Relaxed structures: I-42d CuInS2(101) on Fm-3m PbS(110)

3 cells of CuInS2(101) on 4 of PbS(110), with [13-1] along [1-1-1]; the film is strained by +1.9% and −4.0% in the plane and +0.9% along its normal. The learned potential PET-MAD placed the film on the substrate, for up to three pairs of terminations. DFT then relaxed up to 6 Å on each side of the interface, with the rest of the substrate held and the rest of the film rigid, and the same atoms of each slab alone.

The interface (30 Cu, 30 In, 44 Pb and 104 S atoms), relaxed in r2SCAN+rVV10:
208
Lattice="8.4066 5.9444 0 -8.4066 5.9444 0 0 0 60.48" pbc="T T F"
Pb 0.002 0.223 6.837
Pb -4.202 6.167 6.837
Pb 0.002 6.167 6.837
Pb 4.205 6.167 6.837
S -0.003 2.885 6.912
S -4.206 8.829 6.912
S -0.003 8.829 6.912
S 4.201 8.829 6.912
S -6.305 5.978 8.687
S -2.101 5.978 8.687
S 2.102 5.978 8.687
S 6.305 5.978 8.687
Pb -2.104 3.016 8.755
Pb 2.099 3.016 8.755
Pb -2.104 8.96 8.755
Pb 2.099 8.96 8.755
Pb -0.002 0.081 11.058
S 0.002 2.871 11.085
Pb -4.205 6.025 11.058
Pb -0.002 6.025 11.058
Pb 4.202 6.025 11.058
S -4.201 8.815 11.085
S 0.002 8.815 11.085
S 4.206 8.815 11.085
Pb -2.102 2.972 13.081
Pb 2.102 2.972 13.081
S -6.305 5.944 13.081
S -2.102 5.944 13.081
S 2.102 5.944 13.081
S 6.305 5.944 13.081
Pb -2.102 8.917 13.081
Pb 2.102 8.917 13.081
Pb 0 0 15.182
S -4.203 2.972 15.182
S 0 2.972 15.182
S 4.203 2.972 15.182
Pb -4.203 5.944 15.182
Pb 0 5.944 15.182
Pb 4.203 5.944 15.182
S 0 8.917 15.182
Pb -2.102 2.972 17.284
Pb 2.102 2.972 17.284
S -6.305 5.944 17.284
S -2.102 5.944 17.284
S 2.102 5.944 17.284
S 6.305 5.944 17.284
Pb -2.102 8.917 17.284
Pb 2.102 8.917 17.284
Pb 0 0 19.385
S -4.203 2.972 19.385
S 0 2.972 19.385
S 4.203 2.972 19.385
Pb -4.203 5.944 19.385
Pb 0 5.944 19.385
Pb 4.203 5.944 19.385
S 0 8.917 19.385
Pb -2.102 2.972 21.487
Pb 2.102 2.972 21.487
S -6.305 5.944 21.487
S -2.102 5.944 21.487
S 2.102 5.944 21.487
S 6.305 5.944 21.487
Pb -2.102 8.917 21.487
Pb 2.102 8.917 21.487
S -4.122 2.999 23.504
S 4.055 2.956 23.543
S 0.059 8.875 23.485
Pb -0.014 0.015 23.573
Pb -4.239 5.92 23.579
Pb 0.036 5.967 23.558
Pb 4.196 5.96 23.587
S -0.039 2.985 23.822
S 6.26 5.834 25.42
Pb -2.017 8.873 25.58
Pb -2.042 2.993 25.733
S -6.362 5.948 25.783
Pb 2.081 8.921 25.799
Pb 2.246 3.045 25.914
S -2.113 5.826 25.89
S 2.24 5.937 25.906
Pb 8.275 5.853 27.54
S -0.053 8.86 27.473
S -3.769 8.809 27.77
S -0.008 2.837 27.863
Pb -4.198 5.988 27.87
Pb 0.056 6.125 27.919
Pb 4.355 6.264 27.872
S 3.586 8.883 28.269
S 2.727 4.979 29.642
S -2.176 5.264 29.766
S -7.467 5.346 29.988
In -0.961 3.128 30.152
In 4.463 3.286 30.243
In 2.034 9.103 30.206
S 5.908 7.223 30.756
S 0.306 7.465 30.847
S -5.246 7.315 30.962
In 7.517 5.54 31.604
In -3.692 5.576 31.702
In 1.661 5.63 31.752
S -2.397 9.621 32.178
S -5.056 3.61 32.307
S 0.372 3.575 32.252
Cu 4.784 7.805 32.68
Cu -0.902 7.953 32.748
Cu 1.901 1.935 32.789
S 3.422 6.08 33.413
S -7.762 6.078 33.468
S -2.097 6.126 33.486
Cu -0.902 4.243 34.04
Cu 4.736 4.274 34.002
Cu 1.959 10.208 33.998
S -2.367 2.542 34.498
S 3.262 2.583 34.512
S 0.461 8.535 34.503
In -0.913 0.705 35.272
In -3.715 6.649 35.272
In 1.889 6.649 35.272
S -5.3 4.857 35.9
S 0.305 4.857 35.9
S 5.909 4.857 35.9
In -3.712 3.065 36.531
In 1.892 3.065 36.531
In -0.91 9.009 36.531
S 0.444 1.218 37.285
S -2.358 7.162 37.285
S 3.246 7.163 37.285
Cu -6.495 5.461 37.758
Cu -0.891 5.461 37.758
Cu 4.714 5.461 37.758
S -2.193 3.689 38.385
S 3.411 3.689 38.385
S 0.609 9.633 38.385
Cu -0.896 1.911 39.012
Cu -3.698 7.855 39.012
Cu 1.906 7.855 39.012
S -5.162 6.159 39.483
S 0.443 6.159 39.483
S 6.047 6.159 39.483
In -3.715 4.309 40.24
In 1.889 4.309 40.24
In -0.913 10.253 40.24
S 0.305 2.517 40.868
S -2.497 8.461 40.868
S 3.107 8.461 40.868
In -6.514 6.669 41.498
In -0.91 6.669 41.498
In 4.694 6.669 41.498
S -2.358 4.822 42.253
S 3.246 4.822 42.253
S 0.444 10.766 42.253
Cu -0.891 3.121 42.726
Cu -3.693 9.065 42.726
Cu 1.912 9.065 42.726
S -4.995 7.293 43.353
S 0.609 7.293 43.353
S 6.213 7.293 43.353
Cu -3.698 5.515 43.98
Cu 1.906 5.514 43.98
Cu 7.511 5.514 43.98
S -5.162 3.818 44.451
S 0.443 3.818 44.451
S -2.359 9.762 44.451
In 1.889 1.968 45.208
In -0.913 7.912 45.208
In 4.692 7.912 45.208
S -8.102 6.12 45.836
S -2.497 6.12 45.836
S 3.107 6.12 45.836
In -0.91 4.328 46.467
In 4.694 4.328 46.467
In 1.892 10.272 46.467
S -2.358 2.481 47.221
S 3.246 2.481 47.221
S 0.444 8.426 47.221
Cu -0.891 0.78 47.694
Cu -3.693 6.724 47.694
Cu 1.912 6.724 47.694
S -4.995 4.952 48.321
S 0.609 4.952 48.321
S 6.213 4.952 48.321
Cu -3.726 3.149 48.938
Cu 1.878 3.149 48.938
Cu -0.924 9.094 48.938
S 0.426 1.449 49.431
S -2.376 7.394 49.431
S 3.228 7.394 49.431
In -6.54 5.541 50.162
In -0.936 5.541 50.162
In 4.669 5.541 50.162
S -2.446 3.667 50.771
S 3.158 3.667 50.771
S 0.356 9.611 50.771
In -0.82 1.93 51.564
In -3.622 7.875 51.564
In 1.982 7.875 51.564
S -5.029 5.868 52.119
S 0.575 5.868 52.119
S 6.18 5.868 52.119
Cu -4.017 3.769 52.331
Cu 1.588 3.769 52.331
Cu -1.214 9.713 52.331
Cu -6.553 7.114 52.958
Cu -0.949 7.114 52.958
Cu 4.656 7.114 52.958
S 0.342 2.494 53.636
S -2.46 8.439 53.636
S 3.144 8.439 53.636

The strained slab of I-42d CuInS2(101) alone (30 Cu, 30 In and 60 S atoms), relaxed in r2SCAN+rVV10:
120
Lattice="8.4066 5.9444 0 -8.4066 5.9444 0 0 0 38.4" pbc="T T F"
S -2.322 5.13 7.155
S 3.282 5.13 7.155
S 0.48 11.075 7.155
In -1.275 3.415 8.412
In 4.329 3.415 8.412
S -5.383 7.333 8.408
S 0.222 7.334 8.408
S 5.826 7.333 8.408
In 1.527 9.359 8.412
In -3.732 5.668 9.059
In 1.873 5.668 9.059
In 7.477 5.668 9.059
S -5.029 3.699 9.953
S 0.576 3.699 9.953
S -2.227 9.643 9.953
Cu 1.973 1.901 10.362
Cu -0.829 7.845 10.362
Cu 4.775 7.845 10.362
S -7.805 6.115 10.996
S -2.2 6.115 10.996
S 3.404 6.115 10.996
Cu -0.897 4.323 11.59
Cu 4.708 4.323 11.59
Cu 1.906 10.267 11.59
S -2.332 2.597 12.116
S 3.272 2.597 12.116
S 0.47 8.541 12.116
In -0.918 0.711 12.865
In -3.72 6.656 12.865
In 1.884 6.656 12.865
S -5.305 4.864 13.493
S 0.299 4.864 13.493
S 5.904 4.864 13.493
In -3.717 3.072 14.123
In 1.887 3.071 14.123
In -0.915 9.016 14.123
S 0.439 1.224 14.878
S -2.364 7.169 14.878
S 3.241 7.169 14.878
Cu -6.5 5.468 15.351
Cu -0.896 5.468 15.351
Cu 4.708 5.468 15.351
S -2.199 3.695 15.978
S 3.406 3.695 15.978
S 0.604 9.64 15.978
Cu -0.901 1.917 16.605
Cu -3.704 7.862 16.605
Cu 1.901 7.862 16.605
S -5.167 6.165 17.076
S 0.438 6.165 17.076
S 6.042 6.165 17.076
In -3.72 4.315 17.833
In 1.884 4.315 17.833
In -0.918 10.259 17.833
S 0.299 2.523 18.461
S -2.503 8.467 18.461
S 3.102 8.467 18.461
In -6.52 6.675 19.091
In -0.915 6.675 19.091
In 4.689 6.675 19.091
S -2.364 4.828 19.846
S 3.241 4.828 19.846
S 0.439 10.773 19.846
Cu -0.896 3.127 20.319
Cu -3.698 9.071 20.319
Cu 1.906 9.071 20.319
S -5.001 7.299 20.946
S 0.604 7.299 20.946
S 6.208 7.299 20.946
Cu -3.703 5.521 21.573
Cu 1.901 5.521 21.573
Cu 7.505 5.521 21.573
S -5.167 3.825 22.043
S 0.437 3.825 22.043
S -2.365 9.769 22.043
In 1.884 1.974 22.801
In -0.918 7.919 22.801
In 4.686 7.919 22.801
S -8.107 6.127 23.429
S -2.503 6.127 23.429
S 3.102 6.127 23.429
In -0.915 4.334 24.059
In 4.689 4.334 24.059
In 1.887 10.279 24.059
S -2.364 2.488 24.814
S 3.241 2.487 24.814
S 0.439 8.432 24.814
Cu -0.896 0.786 25.287
Cu -3.698 6.731 25.287
Cu 1.906 6.731 25.287
S -5.001 4.958 25.914
S 0.604 4.958 25.914
S 6.208 4.958 25.914
Cu -3.731 3.156 26.531
Cu 1.873 3.156 26.531
Cu -0.929 9.1 26.531
S 0.42 1.456 27.024
S -2.382 7.4 27.024
S 3.223 7.4 27.024
In -6.546 5.547 27.755
In -0.941 5.547 27.755
In 4.663 5.547 27.755
S -2.452 3.674 28.363
S 3.153 3.674 28.363
S 0.351 9.618 28.363
In -0.825 1.937 29.157
In -3.628 7.881 29.157
In 1.977 7.881 29.157
S -5.035 5.875 29.712
S 0.57 5.875 29.712
S 6.174 5.875 29.712
Cu -4.022 3.776 29.923
Cu 1.582 3.776 29.923
Cu -1.22 9.72 29.923
Cu -6.559 7.12 30.55
Cu -0.954 7.12 30.55
Cu 4.65 7.12 30.55
S 0.337 2.501 31.228
S -2.466 8.445 31.228
S 3.139 8.445 31.228

The interface (30 Cu, 30 In, 44 Pb and 104 S atoms), relaxed in r2SCAN+rVV10:
208
Lattice="8.4066 5.9444 0 -8.4066 5.9444 0 0 0 60.48" pbc="T T F"
Pb 0.002 0.223 6.745
Pb -4.202 6.167 6.745
Pb 0.002 6.167 6.745
Pb 4.205 6.167 6.745
S -0.003 2.885 6.82
S -4.206 8.829 6.82
S -0.003 8.829 6.82
S 4.201 8.829 6.82
S -6.305 5.978 8.594
S -2.101 5.978 8.594
S 2.102 5.978 8.594
S 6.305 5.978 8.594
Pb -2.104 3.016 8.663
Pb 2.099 3.016 8.663
Pb -2.104 8.96 8.663
Pb 2.099 8.96 8.663
Pb -0.002 0.081 10.965
S 0.002 2.871 10.993
Pb -4.205 6.025 10.965
Pb -0.002 6.025 10.965
Pb 4.202 6.025 10.965
S -4.201 8.815 10.993
S 0.002 8.815 10.993
S 4.206 8.815 10.993
Pb -2.102 2.972 12.988
Pb 2.102 2.972 12.988
S -6.305 5.944 12.988
S -2.102 5.944 12.988
S 2.102 5.944 12.988
S 6.305 5.944 12.988
Pb -2.102 8.917 12.988
Pb 2.102 8.917 12.988
Pb 0 0 15.09
S -4.203 2.972 15.09
S 0 2.972 15.09
S 4.203 2.972 15.09
Pb -4.203 5.944 15.09
Pb 0 5.944 15.09
Pb 4.203 5.944 15.09
S 0 8.917 15.09
Pb -2.102 2.972 17.191
Pb 2.102 2.972 17.191
S -6.305 5.944 17.191
S -2.102 5.944 17.191
S 2.102 5.944 17.191
S 6.305 5.944 17.191
Pb -2.102 8.917 17.191
Pb 2.102 8.917 17.191
Pb 0 0 19.293
S -4.203 2.972 19.293
S 0 2.972 19.293
S 4.203 2.972 19.293
Pb -4.203 5.944 19.293
Pb 0 5.944 19.293
Pb 4.203 5.944 19.293
S 0 8.917 19.293
Pb -2.102 2.972 21.395
Pb 2.102 2.972 21.395
S -6.305 5.944 21.395
S -2.102 5.944 21.395
S 2.102 5.944 21.395
S 6.305 5.944 21.395
Pb -2.102 8.917 21.395
Pb 2.102 8.917 21.395
S -4.203 3.016 23.405
Pb -4.171 5.897 23.415
S -0.022 8.959 23.394
Pb 0.025 11.849 23.427
S -0.01 2.973 23.486
S 4.258 3.064 23.537
Pb 0.001 5.91 23.464
Pb 4.186 5.912 23.453
S -2.141 5.916 25.393
Pb -2.073 2.894 25.638
Pb 2.098 8.842 25.628
Pb 2.153 2.961 25.722
S -6.27 5.937 25.675
S 2.055 5.931 25.73
Pb -2.039 8.908 25.704
S 6.397 5.919 25.88
Pb -4.136 5.701 27.432
Pb -0.082 5.93 27.544
S -0.057 3.157 27.567
S -4.104 8.984 27.583
S 4.039 8.864 27.655
Pb 0.189 11.728 27.721
Pb 4.297 5.903 27.792
S 0.237 9.036 27.802
Cu 2.191 8.414 29.021
Cu -0.699 2.242 29.46
Cu -3.724 8.207 29.614
S 6.321 6.508 29.893
S -5.041 6.441 30.037
S 1.201 6.504 29.985
S -2.123 8.844 31.023
Cu -1.078 10.823 31.001
Cu 1.878 4.763 31.146
S 3.394 8.932 31.091
S 0.604 2.963 31.173
Cu -3.904 4.91 31.178
In -0.512 7.026 31.675
In 4.886 7.086 31.811
In -6.389 7.035 31.959
S -2.19 5.329 32.477
S 3.465 5.198 32.598
S 0.473 11.141 32.553
In -3.423 9.258 33.114
In -0.757 3.446 33.185
In 2.086 9.337 33.152
S -2.173 1.567 33.876
S -4.939 7.489 33.922
S 0.64 7.477 33.867
Cu -3.475 5.768 34.345
Cu 2.111 5.785 34.359
Cu 7.671 5.805 34.4
S -4.772 3.979 34.999
S 0.832 3.979 34.999
S -1.97 9.923 34.999
Cu 2.129 2.201 35.626
Cu -0.673 8.145 35.626
Cu 4.931 8.145 35.626
S 0.666 0.504 36.097
S -2.136 6.449 36.097
S 3.468 6.449 36.097
In -6.294 4.599 36.854
In -0.69 4.599 36.854
In 4.915 4.599 36.854
S -2.274 2.807 37.482
S 3.33 2.807 37.482
S 0.528 8.751 37.482
In -0.687 1.014 38.113
In -3.489 6.959 38.113
In 2.115 6.959 38.113
S -4.938 5.112 38.868
S 0.667 5.112 38.868
S 6.271 5.112 38.868
Cu -3.47 3.411 39.34
Cu 2.135 3.41 39.34
Cu -0.668 9.355 39.34
S 0.832 1.638 39.967
S -1.97 7.583 39.967
S 3.634 7.583 39.967
Cu -6.277 5.804 40.594
Cu -0.673 5.804 40.594
Cu 4.931 5.804 40.594
S -2.136 4.108 41.065
S 3.468 4.108 41.065
S 0.666 10.052 41.065
In -0.69 2.258 41.822
In -3.492 8.202 41.822
In 2.113 8.202 41.822
S -5.077 6.41 42.45
S 0.528 6.41 42.45
S 6.132 6.41 42.45
In -3.489 4.618 43.081
In 2.115 4.618 43.081
In -0.687 10.562 43.081
S 0.667 2.771 43.836
S -2.135 8.715 43.836
S 3.469 8.715 43.836
Cu -6.272 7.014 44.308
Cu -0.668 7.014 44.308
Cu 4.937 7.014 44.308
S -1.97 5.242 44.935
S 3.634 5.242 44.935
S 0.832 11.186 44.935
Cu -0.673 3.464 45.562
Cu -3.475 9.408 45.562
Cu 2.129 9.408 45.562
S -2.136 1.767 46.033
S -4.939 7.712 46.033
S 0.666 7.712 46.033
In -3.492 5.862 46.79
In 2.112 5.862 46.79
In 7.717 5.862 46.79
S -5.077 4.07 47.418
S 0.528 4.069 47.418
S -2.274 10.014 47.418
In 2.115 2.277 48.049
In -0.687 8.222 48.049
In 4.917 8.222 48.049
S -7.711 6.339 48.787
S -2.106 6.339 48.787
S 3.498 6.339 48.787
Cu -6.295 4.604 49.314
Cu -0.691 4.604 49.314
Cu 4.914 4.604 49.314
S -1.97 2.805 49.916
S 3.634 2.805 49.916
S 0.832 8.75 49.916
Cu -0.576 1.08 50.563
Cu -3.378 7.025 50.563
Cu 2.226 7.025 50.563
S -4.8 5.237 50.943
S 0.804 5.237 50.943
S 6.409 5.237 50.943
In -3.512 3.272 51.848
In 2.093 3.272 51.848
In -0.71 9.216 51.848
S 0.458 1.603 52.523
In -6.663 5.515 52.469
In -1.059 5.515 52.469
In 4.546 5.515 52.469
S -2.344 7.548 52.523
S 3.26 7.548 52.523
S -2.084 3.802 53.742
S 3.521 3.802 53.742
S 0.718 9.747 53.742

The strained slab of I-42d CuInS2(101) alone (30 Cu, 30 In and 60 S atoms), relaxed in r2SCAN+rVV10:
120
Lattice="8.4066 5.9444 0 -8.4066 5.9444 0 0 0 38.4" pbc="T T F"
S -5.041 6.403 7.166
S 0.563 6.403 7.165
S 6.167 6.403 7.165
Cu -0.727 1.796 7.805
Cu -3.529 7.74 7.805
Cu 2.076 7.74 7.805
Cu -3.803 5.132 8.477
Cu 1.801 5.132 8.477
Cu -1.001 11.076 8.477
S 0.789 3.031 8.671
S -2.013 8.975 8.671
S 3.591 8.975 8.671
In -6.192 6.988 9.248
In -0.587 6.988 9.248
In 5.017 6.988 9.248
S -2.225 5.254 10.019
S 3.38 5.254 10.019
S 0.577 11.198 10.019
In -0.713 3.374 10.642
In -3.516 9.319 10.642
In 2.089 9.319 10.642
S -2.155 1.524 11.38
S -4.957 7.468 11.38
S 0.648 7.468 11.379
Cu -3.498 5.766 11.862
Cu 2.106 5.766 11.862
Cu 7.71 5.766 11.862
S -4.774 3.961 12.486
S 0.831 3.961 12.486
S -1.972 9.906 12.486
Cu 2.128 2.183 13.112
Cu -0.674 8.127 13.112
Cu 4.93 8.127 13.112
S 0.664 0.487 13.583
S -2.138 6.431 13.583
S 3.467 6.431 13.583
In -6.296 4.581 14.341
In -0.691 4.581 14.341
In 4.913 4.581 14.341
S -2.276 2.789 14.968
S 3.329 2.789 14.968
S 0.526 8.733 14.968
In -0.688 0.997 15.599
In -3.491 6.941 15.599
In 2.114 6.941 15.599
S -4.939 5.094 16.354
S 0.665 5.094 16.354
S 6.27 5.094 16.354
Cu -3.471 3.393 16.826
Cu 2.133 3.393 16.826
Cu -0.669 9.337 16.826
S 0.83 1.621 17.453
S -1.972 7.565 17.453
S 3.633 7.565 17.453
Cu -6.279 5.787 18.08
Cu -0.674 5.787 18.08
Cu 4.93 5.787 18.08
S -2.138 4.09 18.551
S 3.467 4.09 18.551
S 0.664 10.035 18.551
In -0.691 2.24 19.308
In -3.493 8.184 19.308
In 2.111 8.185 19.308
S -5.078 6.393 19.936
S 0.526 6.393 19.936
S 6.131 6.393 19.936
In -3.491 4.6 20.567
In 2.114 4.6 20.567
In -0.688 10.545 20.567
S 0.665 2.753 21.322
S -2.137 8.698 21.322
S 3.468 8.698 21.322
Cu -6.274 6.997 21.794
Cu -0.669 6.997 21.794
Cu 4.935 6.997 21.794
S -1.972 5.224 22.422
S 3.633 5.224 22.422
S 0.83 11.168 22.422
Cu -0.674 3.446 23.048
Cu -3.477 9.39 23.048
Cu 2.128 9.39 23.048
S -2.138 1.75 23.519
S -4.94 7.694 23.519
S 0.664 7.694 23.519
In -3.493 5.844 24.276
In 2.111 5.844 24.276
In 7.715 5.844 24.276
S -5.078 4.052 24.904
S 0.526 4.052 24.904
S -2.276 9.996 24.904
In 2.114 2.26 25.535
In -0.688 8.204 25.535
In 4.916 8.204 25.535
S -7.712 6.322 26.273
S -2.108 6.322 26.273
S 3.497 6.322 26.273
Cu -6.296 4.586 26.8
Cu -0.692 4.586 26.8
Cu 4.912 4.586 26.8
S -1.972 2.788 27.402
S 3.632 2.788 27.402
S 0.83 8.732 27.402
Cu -0.578 1.063 28.049
Cu -3.38 7.007 28.049
Cu 2.224 7.007 28.049
S -4.802 5.22 28.429
S 0.803 5.22 28.429
S 6.407 5.22 28.429
In -3.513 3.254 29.334
In 2.091 3.254 29.334
In -0.711 9.198 29.334
S 0.456 1.585 30.009
In -6.665 5.497 29.955
In -1.06 5.497 29.955
In 4.544 5.497 29.955
S -2.346 7.53 30.009
S 3.259 7.53 30.009
S -2.085 3.784 31.228
S 3.519 3.784 31.228
S 0.717 9.729 31.228
